Relaxed structures: amorphous Ta67Bi17Si16 oxide

A learned potential made each cell by melting and quenching, and DFT then relaxed it at 0 K.

A cell of the glass, with its volume free (Bi5O70Si5Ta21), relaxed in r2SCAN+rVV10:
101
Lattice="11.1798 0 0 0 11.1798 0 0 0 11.1798" pbc="T T T"
O 2.005 9.569 0.089
Ta 0.787 11.097 0.136
Ta 8.355 1.812 0.209
O 10.482 1.231 0.271
O 6.539 1.947 0.353
O 3.288 7.296 0.505
O 3.791 3.551 0.845
Si 4.734 6.551 0.93
Bi 4.656 0.981 0.99
O 8.68 3.57 1.035
O 0.531 4.06 1.03
Ta 10.201 8.041 1.136
O 5.846 7.695 1.229
O 9.303 6.353 1.265
O 10.478 10.003 1.263
O 8.372 8.653 1.746
O 8.431 0.797 1.829
O 0.748 7.584 1.932
O 5.664 10.373 1.854
O 0.94 0.296 2.139
O 6.862 5.598 2.215
Ta 8.59 4.874 2.335
O 4.182 5.882 2.349
Ta 10.113 0.369 2.59
Ta 2.407 7.041 2.745
Ta 7.234 7.52 2.73
O 10.428 2.31 2.795
Ta 3.624 3.833 2.754
Ta 0.482 3.697 2.901
O 2.014 5.097 2.9
O 3.588 8.461 2.913
O 3.404 11.05 2.93
O 4.837 2.333 2.959
O 2.099 2.562 2.952
O 10.425 5.229 3.187
Ta 4.811 9.863 3.703
O 9.367 10.335 3.81
Ta 1.852 0.379 3.887
O 8.387 6.618 3.9
O 6.256 8.558 3.892
O 8.405 3.883 4.024
O 11.148 0.67 4.514
O 1.6 9.792 4.513
O 5.378 0.288 4.608
O 2.035 7.112 4.596
O 3.884 3.809 4.694
O 0.458 3.918 4.939
O 10.588 7.818 4.872
O 8.636 1.417 5.099
Ta 4.751 2.052 5.082
O 2.771 1.373 5.201
Bi 9.946 5.787 5.222
O 6.436 2.837 5.315
Si 8.029 2.897 5.255
O 4.106 9.278 5.453
Ta 9.628 11.039 5.645
Ta 1 8.327 5.654
O 8.478 9.559 6.042
O 11.163 10.048 6.496
Bi 1.619 3.371 6.605
O 8.565 3.591 6.617
O 4.566 1.872 6.985
O 7.244 7.433 7.048
O 0.637 6.907 7.107
O 2.059 9.085 7.226
O 0.902 1.433 7.265
O 4.687 7.2 7.305
Si 8.237 8.654 7.357
Ta 4.046 8.94 7.367
O 9.303 0.462 7.528
O 5.396 10.177 7.641
O 10.991 3.831 7.683
Ta 1.251 10.901 7.813
O 9.61 7.989 7.916
O 3.08 11.149 8.242
O 6.841 1.067 8.258
Ta 9.221 4.085 8.351
Ta 6.182 6.419 8.359
Ta 4.963 0.729 8.486
O 7.784 9.698 8.537
Si 8.127 0.13 8.579
O 5.021 4.842 8.586
O 7.764 5.294 8.552
Ta 11.013 7.119 8.855
O 10.304 5.504 9.358
O 3.701 8.661 9.363
O 0.361 10.663 9.428
O 2.382 4.227 9.624
O 4.51 2.216 9.698
O 8.994 2.817 9.665
O 6.286 7.593 9.714
O 1.47 7.393 9.794
Ta 4.147 4.024 10.085
O 8.346 0.25 10.189
O 5.221 10.931 10.255
Bi 0.608 3.071 10.394
O 10.268 8.09 10.507
Si 2.643 8.279 10.489
O 1.922 1.335 10.942
O 5.124 5.476 11.022
Bi 6.638 9.492 11.028

A cell of the glass, with its volume free (Bi5O70Si5Ta21), relaxed in r2SCAN+rVV10:
101
Lattice="11.3177 0 0 0 11.3177 0 0 0 11.3177" pbc="T T T"
O 9.111 11.206 0.078
O 4.559 3.054 0.428
O 0.184 4 0.38
O 6.871 9.53 0.485
O 0.342 10.202 0.592
O 2.633 0.824 0.906
Ta 4.48 1.26 0.921
Si 10.009 4.31 0.924
Bi 10.994 7.642 0.933
O 7.43 6.79 0.969
Ta 4.114 4.913 1.113
O 9.849 5.893 1.33
O 6.39 0.832 1.394
Ta 7.969 10.614 1.531
Ta 1.13 0.065 1.873
O 5.83 4.919 2.019
O 0.276 1.677 2.075
O 9.213 9.4 2.247
O 2.957 4.024 2.345
Si 6.871 6.147 2.31
O 3.532 6.432 2.316
O 9.722 3.756 2.42
O 8.459 0.918 2.711
O 4.465 1.109 2.871
O 0.529 5.51 2.873
O 2.324 10.612 3.106
O 8.041 5.613 3.287
O 6.033 7.19 3.263
O 10.331 7.489 3.347
O 6.95 10.416 3.35
Ta 6.432 0.97 3.395
O 11.091 10.856 3.398
Ta 2.216 5.234 3.65
Ta 9.928 5.58 3.563
Bi 10.126 1.88 3.683
O 4.382 9.341 3.746
Ta 4.3 7.471 3.966
Ta 10.203 9.323 4.008
O 7.001 2.59 4.098
O 2.25 7.564 4.153
Ta 3.608 10.976 4.54
O 1.936 3.687 4.681
O 10.406 4.175 4.833
O 3.83 5.665 4.758
O 5.371 0.361 4.988
O 2.432 1.107 5.001
Bi 5.581 3.99 5.054
O 8.888 9.757 5.172
O 0.2 8.782 5.325
O 0.824 6.041 5.439
O 9.391 6.317 5.501
Si 1.272 7.609 5.451
Bi 6.823 9.694 5.679
O 6.595 5.689 5.932
O 4.648 7.879 5.865
O 10.1 0.966 6.032
Ta 2.179 2.529 6.203
O 3.365 10.055 6.181
Ta 10.829 4.957 6.58
O 3.867 3.044 6.733
O 7.368 0.104 6.849
O 6.493 3.116 6.797
Ta 8.015 6.309 6.887
O 1.987 7.836 6.934
O 0.774 3.671 6.983
O 7.657 8.098 7.106
O 9.071 4.444 7.193
Ta 9.034 0.633 7.441
Ta 3.81 8.53 7.443
O 1.525 1.259 7.508
O 10.905 6.624 7.673
Ta 5.432 2.952 8.27
O 4.91 7.102 8.257
O 4.866 1.18 8.542
O 8.99 2.172 8.514
O 4.694 9.859 8.534
O 9.466 10.514 8.619
O 1.984 5.561 8.707
O 4.475 4.474 8.84
O 7.95 5.78 8.844
Ta 0.893 7.394 8.817
Si 1.515 1.126 9.107
O 10.708 4.309 9.145
Ta 8.668 3.966 9.179
O 2.809 7.901 9.227
O 0.302 9.056 9.348
Si 4.264 11.214 9.324
O 2.658 0.022 9.432
O 6.847 3.275 9.458
Ta 3.823 6.118 9.486
O 1.798 2.638 9.704
O 0.139 0.591 9.758
Ta 1.052 4.352 10.058
Ta 10.414 10.376 10.277
O 0.426 6.508 10.448
Bi 7.396 7.897 10.56
O 4.83 0.013 10.826
O 9.537 8.519 10.861
O 2.708 5.063 11.03
O 8.949 3.941 11.074
O 4.852 6.275 11.065

A cell of the glass, with its volume free (Bi6O69Si5Ta20), relaxed in r2SCAN+rVV10:
100
Lattice="11.1501 0 0 0 11.1501 0 0 0 11.1501" pbc="T T T"
O 10.197 11.117 0.279
Ta 0.204 2.163 0.45
Ta 7.971 6.638 0.374
Ta 8.369 1.081 0.497
O 5.074 4.213 0.464
O 9.29 8.005 0.507
O 1.121 8.569 0.59
Ta 10.558 9.329 0.648
O 5.102 1.095 0.875
O 7.212 2.495 0.957
O 0.61 3.818 0.987
Bi 2.037 5.704 1.023
Bi 5.058 8.12 0.999
Ta 5.402 2.828 1.64
O 6.551 6.71 1.583
O 3.063 10.75 1.648
O 7.858 10.777 1.739
O 0.867 1.056 1.805
O 9.614 2.033 1.852
O 8.898 5.738 1.905
O 3.496 2.514 2.131
O 3.329 7.34 2.064
O 10.53 9.301 2.608
O 2.661 4.781 2.771
Ta 2.464 1.179 2.886
Bi 2.049 8.965 2.876
Si 7.369 10.879 3.29
Si 8.996 2.105 3.361
O 5.805 3.47 3.356
O 0.088 5.267 3.542
O 7.557 1.344 3.567
O 5.932 10.238 3.626
Ta 9.361 5.434 3.663
O 8.893 3.628 3.835
O 1.34 2.436 4.048
O 1.267 10.927 3.962
O 3.809 0.703 4.136
O 9.015 7.431 4.14
O 8.445 10.117 4.248
O 10.022 1.309 4.271
Ta 1.722 4.405 4.367
Ta 9.991 9.065 4.478
O 7.495 5.614 4.721
O 0.586 8.187 4.757
O 3.123 8.919 4.876
Bi 5.483 4.515 5.127
O 2.385 6.101 5.152
Ta 0.394 0.866 5.264
O 3.288 3.464 5.372
Bi 4.646 10.434 5.365
O 9.73 5.691 5.837
O 0.641 4.22 5.947
O 10.583 10.424 5.95
Ta 8.067 6.886 6.032
O 2.099 0.951 6.15
Ta 1.912 7.673 6.09
O 6.195 7.451 6.159
Si 3.005 2.252 6.446
O 9.356 8.358 6.388
O 6.4 3.22 6.546
O 10.82 2.001 6.719
O 4.415 1.586 6.847
Si 10.927 5.211 6.86
O 0.726 6.484 7.229
O 3.527 7.774 7.171
Si 5.125 7.537 7.428
O 1.014 9.001 7.432
O 2.18 2.877 7.69
O 7.955 5.991 7.703
Ta 10.201 9.651 7.884
Ta 5.812 2.215 8.057
O 10.216 4.437 8.128
O 5.609 8.887 8.139
O 6.407 0.471 8.17
O 5.167 6.114 8.162
O 8.42 2.774 8.287
O 10.225 0.278 8.474
Ta 10.231 2.228 8.451
O 8.414 9.424 8.461
O 4.313 3.734 8.594
Ta 8.195 4.636 9.017
O 6.505 3.642 9.378
Ta 6.739 9.809 9.394
O 4.177 1.54 9.514
Ta 2.695 2.881 9.494
Bi 1.811 8.422 9.467
O 0.634 2.656 9.584
O 10.843 9.014 9.63
Ta 4.967 5.126 9.842
O 2.464 10.316 9.927
O 6.826 5.813 10.146
O 7.601 0.154 10.276
O 2.861 4.59 10.35
O 9.604 2.202 10.508
O 9.143 5.322 10.466
O 5.08 10.133 10.455
O 7.04 8.356 10.6
O 4.25 6.751 10.68
Ta 3.721 0.206 10.979
O 2.228 1.679 10.996

A cell of the glass, with its volume free (Bi5O70Si5Ta21), relaxed in r2SCAN+rVV10:
101
Lattice="11.4273 0 0 0 11.4273 0 0 0 11.4273" pbc="T T T"
O 1.501 6.017 0.039
O 5.295 3.602 0.335
Ta 0.745 4.326 0.265
O 5.616 9.996 0.32
O 10.445 5.116 0.518
O 0.055 2.386 0.638
O 8.736 7.146 0.611
Bi 5.127 6.34 0.942
O 7.909 4.579 0.964
Si 9.092 5.674 1.146
O 1.3 8.683 1.06
O 9.436 0.765 1.167
O 7.706 10.353 1.408
O 4.101 1.757 1.476
Ta 0.693 10.326 1.794
O 6.958 2.482 1.898
O 2.41 11.276 1.931
O 10.252 9.814 1.968
Si 9.091 10.929 2.095
O 1.063 4.086 2.215
Ta 5.214 3.318 2.339
O 3.998 4.931 2.317
O 5.26 7.937 2.275
Ta 6.061 9.636 2.35
O 9.734 3.057 2.565
O 0.025 0.583 2.714
Ta 0.104 2.435 2.727
O 9.117 5.735 2.78
Ta 3.495 0.795 3.112
O 4.923 10.921 3.106
O 6.402 4.597 3.243
Ta 8.075 3.625 3.295
O 8.736 11.402 3.586
O 1.964 1.959 3.689
O 1.15 9.749 3.654
O 4.552 2.398 3.821
O 11.174 7.504 3.762
O 7.003 9.24 3.876
O 2.464 6.962 4.033
Bi 2.659 4.87 4.12
O 7.664 2.229 4.418
Ta 9.906 6.355 4.438
O 11.252 2.836 4.648
Ta 1.339 8.267 4.728
O 8.895 4.479 4.87
O 3.087 0.098 5.096
Ta 8.477 0.636 5.339
O 11.153 5.347 5.45
O 8.684 7.308 5.412
Bi 6.63 7.747 5.642
Bi 1.399 1.467 5.799
O 3.934 5.1 5.857
O 2.641 9.103 5.927
O 9.735 10.832 6.017
Ta 10.23 3.718 6.163
O 9.464 1.972 6.277
O 0.302 7.958 6.33
Si 3.222 10.521 6.413
O 6.996 0.314 6.481
O 3.136 2.515 6.453
O 4.765 10.334 6.822
O 7.163 9.237 7.027
O 0.385 3.368 7.27
Ta 3.993 3.887 7.316
O 5.939 3.923 7.347
Si 6.271 10.542 7.334
O 8.982 4.329 7.488
O 6.731 6.489 7.464
O 2.365 11.23 7.634
O 0.018 5.804 8.139
Bi 9.626 10.395 8.133
O 2.475 4.704 8.214
Ta 7.354 4.935 8.192
Ta 0.169 7.718 8.208
O 9.635 8.161 8.264
Si 0.887 4.457 8.407
O 0.262 9.782 8.493
O 6.306 10.853 8.924
O 1.885 7.541 8.975
O 11.255 0.851 9.226
O 4.263 2.987 9.163
O 8.39 6.058 9.547
Ta 1.481 11.136 9.507
O 0.46 3.862 9.836
O 6.842 4.026 9.829
O 2.75 0.954 10.249
Ta 9.121 7.611 10.178
O 7.897 9.029 10.238
O 11.065 7.729 10.297
O 2.284 9.676 10.253
O 8.885 11.389 10.293
O 9.056 2.632 10.659
Ta 6.978 10.741 10.713
Ta 10.302 1.161 10.925
Ta 3.85 2.4 10.859
Ta 1.947 7.803 10.906
O 6.543 1.234 10.96
Ta 7.313 2.987 11.297
O 3.728 7.435 11.286
O 2.579 3.557 11.369
O 0.357 11.142 11.378

A cell of the glass, with its volume free (Bi5O70Si5Ta21), relaxed in r2SCAN+rVV10:
101
Lattice="11.3561 0 0 0 11.3561 0 0 0 11.3561" pbc="T T T"
Ta 0.485 2.487 0.063
O 9.786 7.049 0.111
O 10.451 9.595 0.051
O 0.722 0.549 0.322
O 4.304 1.465 0.287
O 3.18 6.556 0.342
O 6.273 8.929 0.318
O 9.975 1.716 0.516
Ta 5.121 7.288 0.567
O 8.52 4.611 0.835
Bi 0.299 7.85 1.207
O 6.69 6.494 1.29
O 8.575 11.032 1.322
Ta 10.596 11.179 1.26
Bi 8.212 2.64 1.357
Ta 8.59 6.351 1.583
O 1.03 3.104 1.652
O 3.63 3.968 1.681
O 5.822 11.163 1.703
Si 4.751 0.985 1.768
Ta 7.251 9.835 1.828
O 8.338 8.304 1.919
Bi 1.948 5.077 2.199
O 4.581 7.912 2.255
O 0.212 9.763 2.314
O 5.438 2.276 2.498
O 10.424 6.221 2.462
O 3.462 0.561 2.675
Si 4.566 3.598 2.935
O 10.595 0.661 2.999
O 5.735 4.695 3.119
O 9.333 3.05 3.185
O 1.802 8.178 3.425
O 8.131 5.816 3.49
O 3.387 5.908 3.62
O 9.697 9.579 3.825
O 7.137 9.919 3.773
Ta 3.526 7.72 3.905
O 3.626 3.279 4.237
O 1.13 4.464 4.227
Si 6.762 5.262 4.19
O 4.286 9.569 4.191
Ta 0.204 9.296 4.313
Ta 10.063 1.845 4.418
Ta 3.461 11.195 4.423
Bi 10.412 5.579 4.516
O 1.641 10.627 4.472
O 11.086 7.559 4.796
O 5.319 0.664 4.901
O 8.627 0.693 5.038
O 0.472 2.099 5.049
O 6.107 6.538 5.046
Ta 8.424 10.062 5.127
O 7.1 4.091 5.232
Ta 2.095 3.184 5.396
O 2.951 1.297 5.676
O 3.393 7.72 5.841
O 9.58 3.148 5.91
O 8.183 8.35 5.972
O 10.489 10.268 5.952
Ta 6.257 0.83 6.471
O 8.682 5.808 6.543
O 1.115 8.931 6.473
O 2.556 4.566 6.615
Ta 7.116 6.939 6.62
O 3.339 10.297 6.683
O 7.177 10.609 6.745
Si 2.735 8.774 6.842
Ta 8.191 3.889 6.877
O 7.181 2.299 7.203
Si 0.081 9.976 7.239
O 1.907 2.403 7.45
Ta 2.684 0.666 7.606
O 4.837 0.953 7.672
O 6.5 5.102 7.696
O 0.971 11.22 7.726
O 0.235 4.216 7.865
O 6.163 7.777 7.922
O 2.739 8.26 8.343
Ta 2.197 4.161 8.513
O 10.627 9.421 8.481
O 8.974 4.108 8.637
O 4.021 3.256 8.795
O 3.597 5.618 8.92
O 10.083 6.771 8.915
Ta 5.386 4.7 9.176
Ta 10.571 4.961 9.213
O 3.179 0.629 9.401
Bi 6.043 9.433 9.429
O 1.281 5.638 9.546
O 8.168 8.856 9.714
O 6.216 0.359 9.923
Ta 4.887 1.587 9.855
Ta 2.603 7.157 9.924
Ta 9.901 8.406 9.923
O 1.713 2.996 10.066
O 6.09 3.157 10.067
O 4.301 8.224 10.341
O 5.656 5.927 10.491
O 1.007 8.026 10.452
O 10.766 4.024 10.824

A cell of the glass, with its volume free (Bi5O70Si5Ta21), relaxed in r2SCAN+rVV10:
101
Lattice="11.4454 0 0 0 11.4454 0 0 0 11.4454" pbc="T T T"
Ta 3.138 0.1 0.187
O 9.155 8.559 0.345
O 1.396 10.739 0.366
Bi 10.38 0.5 0.61
O 5.526 3.125 0.629
O 1.647 6.523 0.599
Ta 3.591 3.55 0.86
O 10.717 5.261 0.936
O 6.539 8.082 0.855
O 6.994 0.531 1.01
O 8.055 6.045 1.112
O 3.965 5.519 1.292
O 11.237 2.178 1.492
Si 2.731 6.528 1.813
Si 9.406 5.451 1.852
O 3.666 0.444 1.968
Ta 8.1 7.999 2.012
O 3.149 8.051 2.356
O 3.045 3.094 2.484
O 8.123 9.879 2.493
O 9.032 1.313 2.625
O 9.163 4.075 2.635
O 9.58 6.871 2.723
Ta 7.625 0.216 2.965
Ta 10.536 2.695 3.209
O 2.161 5.801 3.172
O 5.973 1.122 3.287
Si 4.505 0.433 3.358
O 6.959 7.595 3.512
O 0.218 4.064 3.651
O 4.784 10.291 3.661
Ta 3.224 9.109 3.997
O 2.156 10.696 3.953
O 0.177 1.293 4.084
Bi 0.256 6.072 4.431
O 3.721 1.268 4.493
Bi 3.276 4.345 4.528
O 1.683 8.065 4.701
O 7.992 0.023 4.827
Ta 1.835 1.034 4.938
O 4.599 7.981 4.888
O 9.505 2.655 5.018
Ta 6.418 8.204 5.237
O 8.613 8.517 5.26
O 1.937 2.912 5.416
O 1.814 5.42 5.823
O 11.241 9.892 5.97
O 3.052 9.7 6.13
O 6.368 9.921 6.083
O 10.851 4.914 6.275
Si 7.508 11.079 6.318
O 4.567 5.251 6.362
Ta 1.263 8.619 6.481
Ta 9.625 3.5 6.619
Ta 9.725 8.946 6.612
O 1.923 0.562 6.724
O 8.157 4.794 6.663
O 6.718 7.09 6.676
O 11.184 7.512 6.678
O 6.949 0.939 7.073
O 8.692 10.454 7.24
Ta 1.129 4.252 7.318
O 11.331 2.857 7.496
O 2.339 7.51 7.632
Ta 3.136 10.824 7.723
O 4.566 0.57 7.811
O 2.856 3.603 7.853
O 5.569 3.008 8.029
Ta 4.477 4.601 8.015
Ta 7.77 6.091 8.001
O 9.014 7.722 8.05
O 1.311 9.917 8.049
Si 5.868 1.458 8.137
O 8.893 2.512 8.18
O 4.114 9.313 8.566
O 6.218 5.402 8.811
O 0.927 5.176 8.942
O 9.14 5.067 9.004
O 3.65 5.82 9.28
Ta 3.242 7.741 9.282
O 10.579 9.379 9.481
O 2.566 11.313 9.601
O 6.293 1.169 9.712
Ta 9.274 3.339 9.818
O 7.691 7.127 9.932
Ta 0.836 10.312 9.909
O 11.263 0.43 10.096
Ta 9.569 7.901 10.074
O 10.934 6.773 10.309
O 1.909 8.575 10.263
O 4.934 7.687 10.357
O 10.982 3.59 10.457
Bi 6.164 9.349 10.574
O 7.615 3.769 10.762
Ta 0.58 5.211 10.947
O 8.863 1.728 11.025
O 3.402 1.892 11.203
Bi 6.249 5.975 11.188
Ta 6.872 1.998 11.304
O 2.056 4.088 11.345
O 4.536 10.382 11.341
